Relaxed structures from a DFT study of interstitial N in SiC (P63mc)

They can include metastable forms and reference structures, such as a clean host or a free molecule. Learned potentials proposed many of the starting structures, and made any amorphous part.

A periodic cell (C80NSi80, net moment 1 μB), relaxed in HSE06:
161
Lattice="-6.1558 10.6622 0 7.6948 -2.6655 -10.0772 -12.3116 -5.3311 0" pbc="T T T"
Si 4.616 -2.675 -10.071
Si -6.132 -0.038 -10.067
Si -3.077 0.01 -10.075
Si -4.622 2.665 -10.068
Si -3.089 5.328 -10.074
Si -0.041 5.272 -10.076
Si -7.584 2.497 -9.957
Si 1.424 7.815 -9.965
C -3.075 -5.362 -8.264
C -6.151 -5.337 -8.194
C -7.688 -2.671 -8.193
C -4.611 -2.668 -8.188
C -1.536 -2.659 -8.191
C 1.535 -2.667 -8.19
C 4.608 -2.673 -8.181
C -9.227 -0.008 -8.192
C -6.14 -0.015 -8.173
C -3.076 -0.001 -8.184
C 0.001 0.001 -8.191
C 3.08 -0.003 -8.193
C -4.614 2.659 -8.176
C -1.545 2.659 -8.189
C 1.538 2.667 -8.193
C -6.16 5.33 -8.191
C -3.085 5.327 -8.183
C -0.023 5.318 -8.188
C -10.816 2.614 -8.107
C -7.649 2.617 -8.1
Si -4.621 -6.239 -7.576
Si -6.151 -3.559 -7.56
Si -3.074 -3.566 -7.577
Si -0.002 -3.554 -7.559
Si -7.688 -0.896 -7.554
Si -1.538 -0.885 -7.555
Si 1.539 -0.889 -7.562
Si 4.618 -0.892 -7.561
Si -0.003 1.777 -7.565
Si 3.082 1.776 -7.569
Si -7.689 4.425 -7.573
Si -4.621 4.438 -7.553
Si -1.55 4.431 -7.551
Si 1.533 4.453 -7.578
Si -3.088 7.106 -7.553
Si -4.606 -0.898 -7.544
Si -6.122 1.75 -7.503
Si -9.232 1.757 -7.53
Si -3.075 1.773 -7.549
Si -0.036 7.084 -7.513
C -7.695 -6.216 -5.667
C -6.156 -3.553 -5.665
C -3.076 -3.563 -5.678
C -9.234 -3.545 -5.68
C -7.692 -0.886 -5.658
C -4.609 -0.892 -5.651
C -1.538 -0.888 -5.663
C 1.539 -0.888 -5.669
C -10.775 -0.845 -5.704
C -3.073 1.776 -5.654
C 0.001 1.784 -5.676
C -10.772 4.446 -5.675
C -7.698 4.445 -5.673
C -4.62 4.441 -5.657
C -1.543 4.441 -5.657
C -6.156 7.11 -5.663
C -3.085 7.11 -5.657
C -12.334 1.78 -5.637
C -9.232 1.783 -5.648
C -6.138 1.766 -5.625
Si 0 0.002 -5.05
Si 3.079 0.005 -5.054
Si 1.54 2.72 -5.115
Si -6.157 -5.328 -5.04
Si -7.696 -2.665 -5.04
Si -4.614 -2.671 -5.041
Si -1.54 -2.667 -5.043
Si -9.233 0.013 -5.043
Si -6.148 -0.008 -5.022
Si -3.072 0 -5.028
Si -10.779 2.67 -5.04
Si -7.689 2.669 -5.037
Si -4.607 2.665 -5.022
Si -1.535 2.664 -5.035
Si -9.235 5.328 -5.044
Si -6.159 5.333 -5.041
Si -3.081 5.332 -5.034
Si -0.007 5.341 -5.039
Si -4.62 8 -5.034
Si -1.551 8.004 -5.028
C -10.771 -2.546 -3.277
C -9.252 -5.314 -3.159
C -4.617 -2.666 -3.151
C -12.317 0.03 -3.157
C -9.227 0.034 -3.159
C 0.016 0.012 -3.156
C -10.778 2.683 -3.152
C -9.24 5.336 -3.155
C -6.157 5.335 -3.152
C -7.696 8 -3.154
C -7.699 -2.661 -3.147
C -6.151 0 -3.138
C -3.065 0.004 -3.139
C -13.863 2.685 -3.145
C -7.689 2.681 -3.15
C -4.609 2.669 -3.138
C -1.531 2.667 -3.142
C -12.325 5.34 -3.146
C -3.077 5.334 -3.146
C -4.619 8 -3.14
Si -10.773 -4.304 -2.711
Si -7.72 -4.438 -2.508
Si -6.157 -1.778 -2.515
Si -3.078 -1.778 -2.518
Si -12.313 -1.74 -2.543
Si -9.228 -1.736 -2.546
Si -13.854 0.906 -2.52
Si -10.773 0.909 -2.523
Si -7.686 0.907 -2.521
Si -4.608 0.888 -2.513
Si -1.514 0.889 -2.505
Si -15.4 3.568 -2.506
Si -12.319 3.564 -2.516
Si -9.235 3.561 -2.521
Si -6.15 3.56 -2.517
Si -3.07 3.555 -2.513
Si -10.781 6.221 -2.519
Si -7.7 6.219 -2.522
Si -4.618 6.219 -2.517
Si -6.155 8.888 -2.51
N -10.769 -3.835 -1.093
C -6.164 -1.784 -0.622
C -12.342 -1.688 -0.642
C -9.193 -1.673 -0.644
C -13.85 0.885 -0.627
C -10.771 0.912 -0.625
C -7.672 0.921 -0.628
C -4.61 0.882 -0.62
C -1.51 0.865 -0.604
C -15.351 3.46 -0.614
C -3.065 3.539 -0.622
C -12.313 3.556 -0.618
C -9.235 3.55 -0.625
C -6.146 3.555 -0.625
C -13.883 6.206 -0.604
C -10.783 6.217 -0.622
C -7.716 6.181 -0.627
C -4.615 6.193 -0.625
C -6.205 8.772 -0.617
C -9.244 8.874 -0.623
C -16.931 5.706 -0.302
Si -10.766 -2.455 -0.081
Si -13.826 -2.668 -0.003
Si -7.716 -2.659 -0.002
Si -12.321 0.042 -0.001
Si -6.155 0 -0.002
Si -9.208 0.063 -0.003
Si -7.685 2.681 -0.002
Si -4.61 2.661 -0.002
Si -9.249 5.316 -0.001
Si -6.158 5.322 -0.004
Si -3.07 5.318 -0.003
Si -4.615 7.958 0

A periodic cell (C80NSi80, charge +1), relaxed in HSE06:
161
Lattice="-6.1558 10.6622 0 7.6948 -2.6655 -10.0772 -12.3116 -5.3311 0" pbc="T T T"
Si -3.081 -0.045 -10.072
Si 0.021 -0.024 -10.067
Si 3.079 0.011 -10.075
Si -7.706 2.655 -10.072
Si 1.546 2.667 -10.065
Si -0.005 5.344 -10.071
Si 3.069 5.328 -10.073
Si -4.78 2.457 -9.968
Si -1.38 2.514 -9.916
C -3.069 5.298 -8.256
C -6.154 -5.33 -8.191
C -3.074 -5.333 -8.192
C -7.698 -2.67 -8.189
C -4.616 -2.664 -8.192
C -1.532 -2.67 -8.192
C 1.544 -2.668 -8.191
C 4.621 -2.66 -8.192
C -9.237 -0.003 -8.184
C -6.172 -0.01 -8.19
C -3.072 -0.007 -8.19
C 0.011 -0.009 -8.176
C 3.079 0 -8.185
C -10.773 2.665 -8.191
C -7.7 2.66 -8.183
C 1.544 2.661 -8.175
C -6.149 5.326 -8.194
C 0 5.332 -8.187
C -4.64 2.625 -8.12
C -1.494 2.626 -8.081
Si -4.615 -6.22 -7.564
Si -6.157 -3.554 -7.565
Si -3.073 -3.555 -7.569
Si 0.004 -3.557 -7.559
Si -7.704 -0.898 -7.551
Si -4.622 -0.883 -7.573
Si -1.531 -0.897 -7.551
Si 4.618 -0.884 -7.558
Si -9.241 1.774 -7.553
Si -7.695 4.441 -7.561
Si -4.622 4.433 -7.569
Si -1.523 4.437 -7.554
Si -3.072 7.105 -7.572
Si 0.002 7.111 -7.557
Si 1.55 -0.895 -7.546
Si -6.191 1.754 -7.518
Si -3.072 1.751 -7.519
Si 0.043 1.75 -7.494
Si 3.085 1.774 -7.548
Si 1.54 4.44 -7.549
C -7.697 -6.221 -5.666
C -9.229 -3.555 -5.654
C -6.154 -3.549 -5.673
C -3.077 -3.545 -5.677
C -10.774 -0.89 -5.656
C -7.697 -0.89 -5.657
C -4.618 -0.852 -5.694
C -1.536 -0.886 -5.657
C 1.545 -0.892 -5.654
C -12.311 1.778 -5.664
C -9.237 1.778 -5.659
C -10.772 4.443 -5.67
C -7.695 4.447 -5.666
C -4.615 4.446 -5.673
C -1.54 4.447 -5.664
C -6.155 7.109 -5.665
C -3.077 7.099 -5.679
C -6.171 1.782 -5.643
C -3.076 1.782 -5.644
C 0.019 1.768 -5.622
Si -6.16 -5.334 -5.062
Si -4.615 -2.62 -5.11
Si -9.234 5.336 -5.06
Si -9.23 -5.331 -5.032
Si -10.761 -2.664 -5.02
Si -7.691 -2.667 -5.037
Si -1.538 -2.665 -5.041
Si -12.311 0.003 -5.038
Si -9.235 0 -5.035
Si -6.162 0.009 -5.04
Si -3.075 0.01 -5.04
Si 0.007 -0.008 -5.021
Si -10.774 2.667 -5.04
Si -7.706 2.674 -5.032
Si -4.621 2.671 -5.036
Si -1.531 2.669 -5.031
Si -6.158 5.335 -5.04
Si -3.079 5.329 -5.04
Si -4.615 7.992 -5.042
Si -1.541 7.993 -5.047
C -4.615 -2.562 -3.253
C -6.161 0.029 -3.157
C -3.072 0.03 -3.157
C -13.856 2.665 -3.158
C -4.622 2.682 -3.15
C -12.307 5.333 -3.161
C -3.086 5.335 -3.153
C -9.259 5.354 -3.157
C -4.618 7.996 -3.152
C -9.225 -5.33 -3.142
C -10.764 -2.662 -3.137
C -7.687 -2.666 -3.143
C -12.313 0.003 -3.15
C -9.232 0.002 -3.146
C 0.004 -0.001 -3.138
C -10.774 2.666 -3.144
C -7.707 2.687 -3.146
C -1.534 2.679 -3.147
C -6.171 5.341 -3.146
C -7.697 8.001 -3.146
Si -10.796 6.339 -2.741
Si -10.766 -4.442 -2.515
Si -7.681 -4.445 -2.513
Si -12.306 -1.772 -2.516
Si -9.227 -1.776 -2.513
Si -6.163 -1.74 -2.546
Si -3.064 -1.737 -2.548
Si -13.857 0.884 -2.523
Si -10.773 0.885 -2.519
Si -7.701 0.906 -2.523
Si -4.617 0.908 -2.523
Si -1.53 0.906 -2.521
Si -12.316 3.543 -2.528
Si -15.392 3.552 -2.521
Si -9.247 3.568 -2.521
Si -6.162 3.566 -2.517
Si -3.079 3.56 -2.519
Si -7.717 6.226 -2.511
Si -4.624 6.222 -2.519
Si -6.154 8.885 -2.515
N -10.809 6.766 -1.055
C -10.766 -4.446 -0.622
C -12.301 -1.777 -0.624
C -9.216 -1.792 -0.622
C -6.174 -1.706 -0.643
C -3.032 -1.686 -0.645
C -13.868 0.852 -0.629
C -10.768 0.864 -0.625
C -7.7 0.893 -0.628
C -4.614 0.91 -0.626
C -1.517 0.918 -0.628
C -12.352 3.439 -0.631
C -15.398 3.544 -0.625
C -9.226 3.5 -0.621
C -6.16 3.56 -0.619
C -3.08 3.551 -0.625
C -13.825 6.193 -0.609
C -7.721 6.215 -0.602
C -4.624 6.219 -0.622
C -6.159 8.881 -0.622
C -10.778 5.721 -0.261
Si -10.747 8.23 -0.053
Si -12.309 -5.329 -0.001
Si -13.841 -2.651 -0.002
Si -10.765 -2.669 -0.002
Si -7.673 -2.671 0
Si -12.313 -0.011 -0.003
Si -9.226 -0.014 -0.001
Si -6.163 0.045 0
Si -3.051 0.064 -0.002
Si -13.896 2.603 0
Si -3.091 5.316 0

A periodic cell (C80NSi80, charge +2, net moment 1 μB), relaxed in HSE06:
161
Lattice="-6.1558 10.6622 0 7.6948 -2.6655 -10.0772 -12.3116 -5.3311 0" pbc="T T T"
Si 4.618 -2.653 -10.07
Si 3.077 0.004 -10.074
Si -10.771 2.666 -10.075
Si -7.706 2.658 -10.07
Si 1.544 2.664 -10.073
Si 0.012 5.326 -10.07
Si 3.079 5.327 -10.074
Si -0.038 -5.345 -10.039
Si 1.533 -2.641 -10.048
Si -4.648 2.639 -10.04
Si -1.52 2.649 -10.047
C -6.157 -5.333 -8.189
C -3.079 -5.342 -8.199
C -7.697 -2.666 -8.189
C -4.611 -2.662 -8.182
C -1.523 -2.66 -8.203
C 1.543 -2.659 -8.177
C 4.62 -2.667 -8.19
C -9.235 -0.001 -8.187
C -6.166 0.004 -8.199
C -3.066 0.011 -8.203
C 0.005 0.003 -8.19
C 3.079 0 -8.187
C -10.773 2.666 -8.188
C -7.699 2.663 -8.181
C -4.625 2.66 -8.169
C -1.531 2.666 -8.176
C 1.54 2.666 -8.187
C -6.164 5.326 -8.169
C -3.077 5.332 -8.202
C 0 5.335 -8.19
Si -4.619 -6.222 -7.563
Si -6.168 -3.56 -7.579
Si -3.047 -3.568 -7.616
Si 0.009 -3.554 -7.558
Si -7.699 -0.89 -7.562
Si -4.614 -0.855 -7.616
Si -1.531 -0.884 -7.57
Si 1.542 -0.883 -7.552
Si 4.615 -0.889 -7.558
Si -9.237 1.774 -7.555
Si -3.073 1.785 -7.558
Si 0.007 1.777 -7.552
Si 3.077 1.776 -7.557
Si -4.618 4.442 -7.553
Si -1.535 4.447 -7.558
Si 1.54 4.442 -7.557
Si -3.074 7.108 -7.559
Si 0.003 7.11 -7.557
Si -6.165 1.774 -7.548
Si -7.701 4.435 -7.548
C -7.691 -6.216 -5.662
C -9.228 -3.554 -5.66
C -3.017 -3.572 -5.719
C -6.139 -3.545 -5.656
C -10.773 -0.887 -5.663
C -7.694 -0.889 -5.663
C -1.529 -0.883 -5.672
C 1.544 -0.887 -5.66
C -4.602 -0.827 -5.719
C -12.308 1.78 -5.664
C -9.234 1.777 -5.66
C -6.158 1.773 -5.652
C -3.07 1.795 -5.669
C 0.004 1.779 -5.662
C -10.771 4.444 -5.664
C -7.699 4.443 -5.652
C -4.617 4.443 -5.661
C -1.537 4.451 -5.667
C -6.136 7.106 -5.669
C -3.071 7.106 -5.669
Si -4.553 -2.629 -5.366
Si -1.496 -2.658 -5.067
Si -6.164 -0.002 -5.052
Si -3.05 0.033 -5.067
Si -9.239 5.326 -5.052
Si -9.232 -5.331 -5.039
Si -6.151 -5.342 -5.044
Si -7.701 -2.657 -5.044
Si -12.311 0.004 -5.041
Si -9.239 0.001 -5.042
Si 0.012 0.007 -5.041
Si -10.773 2.662 -5.042
Si -7.698 2.664 -5.041
Si -4.616 2.667 -5.039
Si -1.53 2.68 -5.045
Si 1.538 2.668 -5.042
Si -6.154 5.331 -5.039
Si -3.077 5.331 -5.039
Si -4.601 7.997 -5.045
Si -1.537 7.992 -5.044
C -4.204 -2.427 -3.508
C -10.798 -2.668 -3.152
C -12.313 0.006 -3.152
C 0.005 0.004 -3.151
C -3.044 0.07 -3.17
C -13.864 2.643 -3.154
C -7.693 2.667 -3.153
C -1.537 2.69 -3.156
C -3.087 5.322 -3.152
C -7.618 7.992 -3.17
C -4.596 7.988 -3.156
C -9.245 -5.341 -3.15
C -7.768 -2.682 -3.146
C -9.237 -0.002 -3.149
C -6.142 -0.042 -3.146
C -10.774 2.666 -3.149
C -4.624 2.656 -3.15
C -12.361 5.274 -3.146
C -6.165 5.33 -3.149
C -9.261 5.364 -3.147
N -5.091 -2.94 -2.776
Si -7.732 -4.466 -2.5
Si -10.774 -4.442 -2.518
Si -12.32 -1.763 -2.519
Si -9.295 -1.775 -2.514
Si -2.815 -1.625 -2.493
Si -13.861 0.873 -2.52
Si -10.778 0.889 -2.52
Si -7.707 0.896 -2.516
Si -4.613 0.892 -2.503
Si -1.501 0.939 -2.516
Si -15.386 3.545 -2.518
Si -12.34 3.498 -2.515
Si -9.232 3.541 -2.516
Si -6.154 3.555 -2.516
Si -3.085 3.553 -2.518
Si -7.688 6.222 -2.503
Si -4.618 6.215 -2.518
Si -6.094 8.893 -2.516
Si -6.416 -1.714 -2.386
Si -10.847 5.962 -2.387
C -9.231 8.887 -0.653
C -10.775 -4.446 -0.626
C -12.316 -1.776 -0.624
C -9.247 -1.779 -0.622
C -6.196 -1.765 -0.565
C -13.855 0.883 -0.625
C -10.774 0.889 -0.626
C -7.693 0.891 -0.628
C -4.619 0.885 -0.618
C -1.537 0.892 -0.626
C -12.32 3.543 -0.622
C -15.394 3.552 -0.626
C -9.23 3.554 -0.627
C -6.156 3.554 -0.624
C -3.081 3.551 -0.625
C -13.857 6.215 -0.61
C -10.782 6.178 -0.566
C -7.698 6.22 -0.618
C -4.619 6.219 -0.624
C -6.152 8.885 -0.626
Si -10.784 -2.673 -0.007
Si -12.315 0 -0.008
Si -9.234 0.003 -0.009
Si -13.864 2.658 -0.007
Si -10.77 2.665 -0.009
Si -7.69 2.668 0.001
Si -1.542 2.67 -0.001
Si -3.082 5.328 -0.004
Si -10.78 7.992 -0.008

A periodic cell (C80NSi80, charge -1), relaxed in HSE06:
161
Lattice="-6.1558 10.6622 0 7.6948 -2.6655 -10.0772 -12.3116 -5.3311 0" pbc="T T T"
Si -3.116 -5.334 -10.073
Si -4.628 -2.666 -10.073
Si -0.013 0.019 -10.067
Si 3.07 -0.01 -10.075
Si 6.139 -0.004 -10.075
Si -1.536 2.666 -10.075
Si -0.09 -5.314 -10.006
Si 1.483 -2.602 -10.004
C -3.096 5.342 -8.278
C -6.163 -5.332 -8.183
C -3.088 -5.343 -8.188
C -7.695 -2.665 -8.187
C -4.615 -2.671 -8.182
C -1.536 -2.664 -8.191
C 4.616 -2.67 -8.199
C -9.234 -0.003 -8.188
C -6.155 -0.002 -8.189
C -3.08 -0.001 -8.187
C -0.001 0.009 -8.177
C 3.076 0.002 -8.184
C -10.775 2.664 -8.189
C -7.697 2.66 -8.188
C -4.615 2.667 -8.199
C -1.537 2.667 -8.189
C 1.54 2.665 -8.188
C 0.001 5.329 -8.195
C 1.533 -2.629 -8.139
C -6.19 5.32 -8.142
Si -4.624 -6.223 -7.553
Si -3.065 -3.566 -7.566
Si -7.696 -0.887 -7.557
Si -4.618 -0.89 -7.553
Si -1.538 -0.888 -7.555
Si 4.611 -0.896 -7.559
Si -9.235 1.774 -7.558
Si -6.15 1.779 -7.563
Si -3.078 1.781 -7.565
Si -0.005 1.785 -7.554
Si 3.078 1.778 -7.555
Si 1.533 4.442 -7.56
Si -4.598 4.457 -7.591
Si -1.576 4.464 -7.604
Si -3.082 7.083 -7.59
Si -0.005 7.103 -7.566
Si -6.159 -3.554 -7.548
Si 0.004 -3.555 -7.549
Si 1.539 -0.871 -7.528
Si -7.706 4.429 -7.539
C -7.692 -6.218 -5.663
C -9.235 -3.55 -5.66
C -3.033 -3.58 -5.687
C -10.776 -0.889 -5.663
C -7.703 -0.884 -5.664
C -4.62 -0.897 -5.656
C -1.532 -0.897 -5.66
C -12.307 1.776 -5.668
C -9.234 1.776 -5.662
C -6.151 1.767 -5.667
C -3.077 1.768 -5.67
C -0.003 1.776 -5.662
C -10.77 4.443 -5.659
C -7.685 4.423 -5.659
C -4.605 4.432 -5.676
C -1.542 4.442 -5.685
C -6.129 7.098 -5.664
C -3.065 7.103 -5.676
C -6.156 -3.544 -5.648
C 1.546 -0.878 -5.64
Si -4.565 -2.694 -5.066
Si -1.545 2.668 -5.051
Si -3.074 5.327 -5.052
Si -9.225 -5.324 -5.026
Si -6.152 -5.325 -5.035
Si -7.704 -2.65 -5.028
Si -1.501 -2.68 -5.044
Si -9.242 0.002 -5.034
Si -6.165 -0.008 -5.032
Si -3.077 -0.009 -5.04
Si 0.002 0 -5.031
Si -10.772 2.666 -5.037
Si -7.688 2.655 -5.037
Si -4.613 2.657 -5.044
Si 1.53 2.665 -5.04
Si -9.211 5.309 -5.036
Si -6.138 5.317 -5.047
Si -0.009 5.328 -5.05
Si -4.593 7.993 -5.042
Si -1.535 7.995 -5.046
C -4.235 -2.87 -3.264
C -10.821 -2.667 -3.153
C -12.323 -0.003 -3.155
C -6.214 0.041 -3.151
C -3.077 -0.021 -3.157
C -13.831 2.67 -3.153
C -7.685 2.658 -3.153
C -1.555 2.658 -3.157
C -9.157 5.238 -3.162
C -6.122 5.311 -3.155
C -3.069 5.322 -3.155
C -12.297 5.354 -3.154
C -7.553 7.97 -3.169
C -4.559 7.994 -3.151
C -9.214 -5.316 -3.138
C -7.8 -2.632 -3.15
C -9.26 0.011 -3.141
C 0.008 -0.003 -3.144
C -4.615 2.637 -3.149
C -10.771 2.667 -3.148
Si -2.91 -1.807 -2.559
Si -10.772 -4.44 -2.517
Si -7.675 -4.401 -2.501
Si -12.344 -1.779 -2.52
Si -9.318 -1.769 -2.512
Si -4.633 0.849 -2.506
Si -13.851 0.89 -2.522
Si -10.794 0.895 -2.517
Si -7.725 0.925 -2.511
Si -1.543 0.882 -2.52
Si -9.208 3.521 -2.515
Si -6.144 3.538 -2.52
Si -3.087 3.542 -2.522
Si -15.358 3.563 -2.519
Si -12.303 3.568 -2.52
Si -10.676 6.125 -2.545
Si -7.657 6.195 -2.527
Si -4.596 6.215 -2.523
Si -6.085 8.877 -2.52
Si -6.489 -1.6 -2.332
N -5.111 -2.464 -2.218
C -10.744 6.165 -0.653
C -9.181 8.886 -0.671
C -10.777 -4.442 -0.623
C -12.341 -1.776 -0.623
C -9.303 -1.769 -0.616
C -13.857 0.889 -0.624
C -10.792 0.895 -0.622
C -7.729 0.931 -0.616
C -4.637 0.873 -0.611
C -1.544 0.889 -0.625
C -3.09 3.549 -0.624
C -15.38 3.559 -0.623
C -12.317 3.558 -0.626
C -9.235 3.553 -0.62
C -6.157 3.551 -0.622
C -13.85 6.246 -0.609
C -7.684 6.212 -0.628
C -4.611 6.219 -0.625
C -6.136 8.881 -0.625
C -6.385 -1.648 -0.459
Si -10.873 8.044 -0.358
Si -9.252 0.01 0.001
Si -3.082 -0.023 -0.015
Si -16.919 2.666 0
Si -13.847 2.667 -0.001
Si -10.778 2.673 0
Si -15.385 5.337 -0.001
Si -12.295 5.345 -0.012
Si -6.152 5.33 -0.003
Si -3.08 5.327 0
Si -7.69 7.993 -0.007
Si -6.158 10.657 -0.004

A periodic cell (C80NSi80, charge +1), relaxed in HSE06:
161
Lattice="-6.1558 10.6622 0 7.6948 -2.6655 -10.0772 -12.3116 -5.3311 0" pbc="T T T"
Si -7.704 2.658 -10.071
Si 3.078 5.327 -10.076
Si -0.044 -5.342 -10.035
Si 1.526 -2.647 -10.048
Si -4.648 2.632 -10.036
Si -1.53 2.646 -10.049
C -6.158 -5.331 -8.189
C -3.081 -5.343 -8.202
C -7.696 -2.667 -8.19
C -4.611 -2.662 -8.188
C -1.524 -2.66 -8.207
C 1.542 -2.657 -8.175
C 4.619 -2.667 -8.196
C -9.235 -0.002 -8.188
C -6.168 0.002 -8.2
C -3.066 0.011 -8.206
C 0.005 0.003 -8.192
C 3.078 0 -8.189
C -10.773 2.666 -8.19
C -7.701 2.661 -8.181
C -4.631 2.656 -8.165
C -1.529 2.665 -8.176
C 1.54 2.666 -8.189
C -6.171 5.323 -8.164
C -3.078 5.331 -8.223
C -0.001 5.335 -8.196
Si -4.62 -6.221 -7.562
Si -6.163 -3.558 -7.571
Si -3.049 -3.567 -7.612
Si 0.008 -3.555 -7.56
Si -7.698 -0.892 -7.56
Si -4.613 -0.858 -7.61
Si -1.532 -0.884 -7.571
Si 1.542 -0.883 -7.552
Si 4.615 -0.89 -7.56
Si -9.238 1.774 -7.556
Si -3.074 1.785 -7.56
Si 0.006 1.777 -7.553
Si 3.077 1.776 -7.557
Si -4.616 4.443 -7.562
Si -1.542 4.449 -7.568
Si 1.537 4.442 -7.561
Si -3.075 7.102 -7.569
Si 0.001 7.109 -7.561
Si -6.167 1.771 -7.545
Si -7.705 4.435 -7.545
C -7.692 -6.217 -5.664
C -9.227 -3.554 -5.661
C -3.012 -3.571 -5.73
C -6.138 -3.545 -5.652
C -10.772 -0.887 -5.665
C -7.693 -0.891 -5.662
C -1.528 -0.882 -5.673
C 1.544 -0.886 -5.661
C -4.598 -0.826 -5.726
C -12.308 1.781 -5.667
C -9.235 1.776 -5.661
C -3.069 1.798 -5.672
C 0.005 1.78 -5.662
C -10.772 4.446 -5.664
C -4.617 4.442 -5.665
C -1.537 4.453 -5.672
C -6.134 7.106 -5.672
C -3.07 7.105 -5.674
C -6.16 1.769 -5.649
C -7.703 4.441 -5.649
Si -4.547 -2.629 -5.304
Si -1.496 -2.66 -5.067
Si -3.052 0.035 -5.066
Si -9.231 -5.331 -5.039
Si -6.152 -5.338 -5.036
Si -7.696 -2.659 -5.034
Si -9.236 0 -5.041
Si -6.156 -0.01 -5.045
Si 0.011 0.007 -5.041
Si -10.772 2.665 -5.041
Si -7.699 2.662 -5.038
Si -4.617 2.666 -5.041
Si -1.53 2.682 -5.047
Si 1.54 2.668 -5.041
Si -9.241 5.335 -5.046
Si -6.155 5.33 -5.041
Si -3.078 5.331 -5.044
Si 0.001 5.336 -5.044
Si -4.599 7.996 -5.047
Si -1.537 7.992 -5.046
C -4.185 -2.416 -3.512
C -9.245 -5.341 -3.15
C -10.798 -2.666 -3.152
C -12.31 0.009 -3.154
C 0.009 0.007 -3.152
C -3.028 0.093 -3.173
C -13.862 2.639 -3.156
C -7.696 2.665 -3.151
C -4.626 2.656 -3.151
C -1.533 2.698 -3.158
C -6.167 5.33 -3.151
C -3.088 5.321 -3.154
C -7.595 7.995 -3.174
C -4.588 7.989 -3.158
C -7.773 -2.68 -3.142
C -6.135 -0.06 -3.141
C -9.236 -0.003 -3.149
C -10.773 2.668 -3.15
C -12.365 5.266 -3.144
C -9.274 5.379 -3.143
N -5.039 -2.911 -2.637
Si -7.728 -4.464 -2.504
Si -10.773 -4.441 -2.52
Si -12.318 -1.76 -2.522
Si -9.288 -1.778 -2.515
Si -2.831 -1.63 -2.535
Si -13.861 0.873 -2.523
Si -10.774 0.892 -2.522
Si -7.697 0.885 -2.518
Si -4.609 0.885 -2.509
Si -1.501 0.945 -2.52
Si -15.382 3.545 -2.521
Si -12.339 3.504 -2.517
Si -9.237 3.555 -2.518
Si -6.157 3.554 -2.519
Si -3.086 3.552 -2.521
Si -7.694 6.23 -2.509
Si -4.619 6.216 -2.521
Si -6.092 8.892 -2.52
Si -6.366 -1.771 -2.385
Si -10.875 6.032 -2.389
C -9.229 8.889 -0.673
C -10.775 -4.446 -0.628
C -12.319 -1.775 -0.627
C -9.255 -1.779 -0.622
C -13.859 0.88 -0.627
C -10.775 0.888 -0.628
C -7.695 0.893 -0.629
C -4.622 0.882 -0.62
C -1.536 0.894 -0.628
C -12.325 3.535 -0.623
C -3.084 3.55 -0.626
C -15.394 3.551 -0.627
C -9.23 3.552 -0.629
C -6.157 3.554 -0.626
C -13.858 6.215 -0.609
C -7.703 6.219 -0.62
C -4.621 6.218 -0.626
C -6.151 8.885 -0.628
C -6.226 -1.757 -0.545
C -10.791 6.149 -0.548
Si -10.792 7.985 -0.06
Si -10.787 -2.673 -0.008
Si -12.316 -0.001 -0.009
Si -9.235 0.002 -0.012
Si -3.077 0.004 -0.004
Si 0.001 0 -0.001
Si -13.865 2.655 -0.007
Si -10.771 2.664 -0.012
Si -7.693 2.667 -0.003
Si -4.62 2.665 0
Si -1.544 2.669 -0.002
Si -6.156 5.33 0
Si -3.084 5.326 -0.004
Si -7.692 7.996 -0.004
